Relaxed point defects in CaGa2O4 (Pnma)

Each is one defect in a periodic cell, named by the atoms that it adds and removes. Nearby atoms may have rearranged, and its site needn't be the most stable one. Unless it was free, the lattice is the bulk crystal's, which may come from another functional.

One O vacancy (Ca16Ga32O63, charge +2), loosely relaxed in r2SCAN:
111
Lattice="-9.1143 -5.9678 0 9.1143 -5.9678 0 0 -5.9678 10.5643" pbc="T T T"
O 1.062 -9.696 0.223
O -8.053 -6.717 0.222
O 1.066 -6.72 0.202
O 1.066 -3.724 0.202
O 3.82 -9.692 0.766
O -5.293 -6.718 0.766
O 3.81 -6.712 0.779
O 3.81 -3.732 0.78
Ga -0.767 -9.687 1.065
Ga -0.746 -6.716 1.105
Ga 8.347 -6.727 1.066
Ga -0.746 -3.728 1.104
Ga -3.972 -8.208 1.183
Ga 5.142 -8.204 1.183
Ga -3.957 -5.221 1.188
Ga 5.152 -5.222 1.186
Ca 2.255 -11.19 1.544
Ca -6.904 -8.207 1.623
Ca 2.21 -8.205 1.623
Ca 2.217 -5.222 1.628
O -2.69 -9.692 1.7
O -2.687 -6.713 1.701
O 6.424 -6.72 1.7
O -2.687 -3.73 1.701
O -0.29 -11.19 2.236
O -0.255 -8.228 2.31
O -0.23 -5.222 2.282
O -0.254 -2.217 2.31
O -4.791 -8.204 3.003
O 4.323 -8.208 3.004
O -4.81 -5.222 3.005
O 4.341 -5.222 3.005
O 1.858 -12.669 3.555
O 1.857 -9.71 3.556
Ca -2.348 -8.2 3.635
Ca 6.766 -8.212 3.635
O 1.864 -6.716 3.58
O 1.865 -3.729 3.579
Ca -2.35 -11.191 3.65
Ca -2.352 -5.222 3.654
Ga 0.601 -11.191 3.877
Ga -8.493 -8.221 4.115
Ga 0.618 -8.191 4.116
Ga 0.594 -5.222 4.086
Ga -5.297 -9.7 4.172
Ga 3.79 -9.7 4.172
Ga -5.324 -6.714 4.172
Ga 3.817 -6.713 4.172
O -0.751 -6.733 4.523
O -0.75 -3.711 4.522
O -0.593 -12.546 4.638
O -0.594 -9.836 4.639
O -3.44 -9.689 5.058
O 5.586 -9.724 5.061
O -3.528 -6.69 5.06
O 5.674 -6.725 5.06
O -5.606 -11.19 5.505
O 3.315 -11.19 5.525
O -5.637 -8.221 5.509
O 3.476 -8.192 5.508
O 0.748 -5.221 6.029
O 0.746 -14.171 6.055
O 0.744 -8.207 6.056
Ga -3.804 -11.189 6.381
Ga 5.291 -11.191 6.394
Ga -3.833 -8.202 6.381
Ga 5.279 -8.212 6.382
Ga -0.704 -12.818 6.515
Ga 8.532 -9.734 6.459
Ga -0.706 -9.561 6.515
Ga -0.584 -6.676 6.459
Ca -6.765 -9.719 6.915
Ca 2.349 -6.693 6.915
O -1.896 -14.215 6.995
Ca 2.408 -12.748 6.977
O -1.792 -11.19 6.966
Ca 2.407 -9.631 6.977
O -1.896 -8.164 6.995
O -1.865 -5.221 6.977
O -4.3 -12.678 7.568
O 4.771 -12.678 7.568
O -4.3 -9.702 7.569
O 4.771 -9.705 7.568
O 0.291 -12.631 8.175
O 0.29 -9.752 8.173
O 0.24 -15.66 8.264
O 0.24 -6.72 8.264
O 2.695 -14.178 8.865
O -6.423 -11.189 8.87
O 2.693 -11.19 8.866
Ca 6.889 -9.703 8.925
O 2.695 -8.201 8.866
Ca -2.225 -6.709 8.925
Ca -2.249 -12.676 8.975
Ca -2.248 -9.703 8.975
Ga -5.152 -12.681 9.387
Ga 3.973 -12.675 9.413
Ga -5.152 -9.696 9.388
Ga 3.972 -9.703 9.414
Ga 0.758 -14.181 9.453
Ga -8.377 -11.191 9.454
Ga 0.756 -11.191 9.465
Ga 0.757 -8.203 9.451
O -3.82 -14.18 9.802
O -3.821 -11.189 9.807
O 5.297 -11.19 9.806
O -3.819 -8.199 9.802
O -1.065 -14.159 10.308
O -1.062 -11.191 10.316
O 8.033 -11.191 10.309
O -1.065 -8.222 10.307

One O vacancy (Ca16Ga32O63, charge +1, atomic moments summing to 0.5 μB), relaxed in r2SCAN:
111
Lattice="-9.1143 -5.9678 0 9.1143 -5.9678 0 0 -5.9678 10.5643" pbc="T T T"
O 1.077 -9.696 0.234
O -8.037 -6.718 0.234
O 1.074 -6.714 0.23
O 1.074 -3.732 0.23
O 3.823 -9.699 0.766
O -5.291 -6.717 0.766
O 3.82 -6.713 0.763
O 3.82 -3.735 0.763
Ga -0.742 -9.699 1.106
Ga -0.747 -6.715 1.1
Ga 8.372 -6.715 1.106
Ga -0.746 -3.732 1.1
Ga -3.958 -8.214 1.163
Ga 5.157 -8.203 1.163
Ga -3.963 -5.225 1.16
Ga 5.152 -5.225 1.176
Ca 2.212 -11.191 1.624
Ca -6.901 -8.214 1.624
Ca 2.214 -8.2 1.624
Ca 2.214 -5.223 1.636
O -2.688 -9.699 1.696
O -2.698 -6.714 1.702
O 6.426 -6.717 1.696
O -2.697 -3.733 1.701
O -0.23 -11.191 2.292
O -0.238 -8.207 2.293
O -0.241 -5.223 2.29
O -0.238 -2.24 2.293
O -4.784 -8.224 2.986
O 4.331 -8.19 2.987
O -4.818 -5.223 3.019
O 4.321 -5.223 2.994
O 1.877 -12.682 3.586
Ca -2.342 -11.191 3.644
O 1.878 -9.7 3.586
Ca -2.338 -8.21 3.645
Ca 6.776 -8.206 3.646
O 1.863 -6.716 3.586
Ca -2.337 -5.223 3.622
O 1.863 -3.731 3.586
Ga 0.595 -11.191 4.1
Ga 3.812 -9.648 4.124
Ga -8.523 -8.212 4.105
Ga 0.592 -8.201 4.106
Ga -5.303 -6.766 4.123
Ga 0.586 -5.222 4.105
Ga -5.309 -9.712 4.178
Ga 3.806 -6.702 4.178
O -0.731 -12.675 4.525
O -0.731 -9.707 4.525
O -0.757 -6.715 4.525
O -0.757 -3.732 4.526
O -3.486 -9.69 5.047
O 5.629 -6.725 5.048
O 5.58 -9.75 5.057
O -3.535 -6.665 5.057
O -5.625 -11.191 5.513
O -5.633 -8.195 5.507
O 3.481 -8.218 5.507
O 0.75 -14.178 6.049
O 0.829 -11.192 6.033
O 0.75 -8.205 6.049
O 0.744 -5.224 6.048
Ga -3.8 -11.191 6.378
Ga 5.41 -11.191 6.423
Ga -3.817 -8.21 6.384
Ga 5.297 -8.204 6.385
Ga -0.582 -12.689 6.458
Ga -0.582 -9.696 6.458
Ga 8.541 -9.693 6.467
Ga -0.573 -6.723 6.466
Ca -6.765 -9.707 6.92
Ca 2.349 -6.707 6.92
O -1.874 -14.189 6.975
Ca 2.338 -12.71 6.951
O -1.841 -11.192 6.965
Ca 2.338 -9.673 6.951
O -1.874 -8.194 6.974
O -1.849 -5.224 7.006
O 4.757 -12.659 7.538
O 4.757 -9.723 7.538
O -4.316 -12.683 7.562
O -4.316 -9.699 7.562
O 0.243 -15.666 8.281
O 0.243 -12.684 8.269
O 0.242 -9.699 8.269
O 0.243 -6.717 8.28
O 2.697 -14.172 8.862
Ca -2.209 -12.683 8.924
O -6.417 -11.191 8.865
O 2.689 -11.191 8.861
Ca -2.208 -9.7 8.923
Ca 6.92 -9.696 8.949
O 2.696 -8.21 8.862
Ca -2.195 -6.72 8.948
Ga -5.144 -12.683 9.383
Ga 3.969 -12.676 9.392
Ga -5.144 -9.698 9.383
Ga 3.968 -9.706 9.391
Ga 0.75 -14.176 9.469
Ga -8.36 -11.191 9.466
Ga 0.747 -11.191 9.467
Ga 0.75 -8.206 9.469
O -3.813 -14.183 9.782
O -3.811 -11.191 9.788
O 5.306 -11.191 9.788
O -3.813 -8.199 9.781
O -1.071 -14.172 10.336
O -1.072 -11.191 10.331
O 8.049 -11.192 10.337
O -1.07 -8.211 10.336

One O vacancy (Ca16Ga32O63), loosely relaxed in r2SCAN:
111
Lattice="-9.1143 -5.9678 0 9.1143 -5.9678 0 0 -5.9678 10.5643" pbc="T T T"
O 1.075 -9.698 0.235
O -8.041 -6.714 0.235
O 1.074 -6.712 0.212
O 1.074 -3.733 0.211
O 3.805 -9.7 0.766
O -5.309 -6.712 0.766
O 3.813 -6.712 0.759
O 3.813 -3.732 0.759
Ga -0.735 -9.71 1.122
Ga -0.753 -6.715 1.088
Ga 8.377 -6.702 1.122
Ga -0.754 -3.731 1.087
Ga -3.97 -8.206 1.173
Ga 5.144 -8.208 1.173
Ga -3.992 -5.223 1.179
Ga 5.151 -5.222 1.181
Ca -6.899 -8.208 1.628
Ca 2.215 -8.203 1.629
Ca 2.213 -5.222 1.632
Ca 2.169 -11.19 1.702
O -2.69 -9.696 1.692
O -2.699 -6.71 1.689
O 6.423 -6.716 1.692
O -2.699 -3.734 1.689
O -0.227 -11.19 2.329
O -0.24 -8.197 2.277
O -0.242 -5.223 2.269
O -0.24 -2.248 2.276
O -4.788 -8.211 2.993
O 4.326 -8.201 2.994
O -4.805 -5.222 3.005
O 4.32 -5.222 2.992
O 1.88 -12.717 3.582
Ca -2.305 -11.19 3.641
O 1.88 -9.662 3.582
Ca -2.359 -8.196 3.635
Ca 6.755 -8.215 3.635
O 1.865 -6.707 3.574
Ca -2.35 -5.221 3.638
O 1.865 -3.738 3.573
Ga -8.525 -8.209 4.089
Ga 0.589 -8.203 4.091
Ga 0.587 -5.222 4.094
Ga -5.305 -9.701 4.176
Ga 3.799 -9.69 4.18
Ga -5.315 -6.723 4.179
Ga 3.81 -6.711 4.177
Ga 0.648 -11.19 4.354
O -0.773 -12.723 4.516
O -0.774 -9.657 4.517
O -0.749 -6.707 4.511
O -0.749 -3.738 4.51
O -3.485 -9.698 5.049
O 5.629 -6.713 5.049
O 5.618 -9.705 5.052
O -3.497 -6.707 5.051
O -5.633 -11.19 5.511
O 3.452 -11.19 5.528
O -5.63 -8.211 5.518
O 3.484 -8.2 5.519
O 0.749 -14.184 6.037
O 0.749 -8.195 6.037
O 0.744 -5.222 6.042
Ga -0.608 -12.704 6.44
Ga -3.814 -11.189 6.372
Ga 5.305 -11.189 6.385
Ga -0.61 -9.678 6.441
Ga -3.81 -8.208 6.38
Ga 5.305 -8.202 6.38
Ga 8.527 -9.706 6.454
Ga -0.588 -6.709 6.454
Ca 2.349 -12.697 6.917
Ca -6.77 -9.703 6.916
Ca 2.347 -9.684 6.916
Ca 2.344 -6.707 6.916
O -1.862 -14.176 6.984
O -1.858 -11.19 6.973
O -1.863 -8.205 6.985
O -1.863 -5.222 6.984
O -4.316 -12.679 7.568
O 4.793 -12.683 7.566
O -4.316 -9.7 7.568
O 4.793 -9.696 7.566
O 0.272 -12.66 8.229
O 0.271 -9.722 8.229
O 0.241 -15.667 8.276
O 0.24 -6.713 8.277
O 2.693 -14.174 8.857
Ca -2.223 -12.68 8.922
O -6.423 -11.19 8.857
O 2.7 -11.189 8.851
Ca -2.223 -9.701 8.923
Ca 6.908 -9.699 8.936
O 2.692 -8.205 8.856
Ca -2.206 -6.713 8.936
Ga -5.152 -12.678 9.387
Ga 3.973 -12.68 9.383
Ga -5.152 -9.699 9.387
Ga 3.973 -9.698 9.383
Ga 0.75 -14.177 9.458
Ga -8.358 -11.19 9.474
Ga 0.759 -11.191 9.456
Ga 0.749 -8.205 9.458
O -3.815 -14.172 9.796
O -3.819 -11.19 9.798
O 5.305 -11.189 9.799
O -3.815 -8.207 9.796
O -1.067 -14.165 10.315
O -1.069 -11.191 10.308
O 8.047 -11.19 10.342
O -1.068 -8.217 10.315
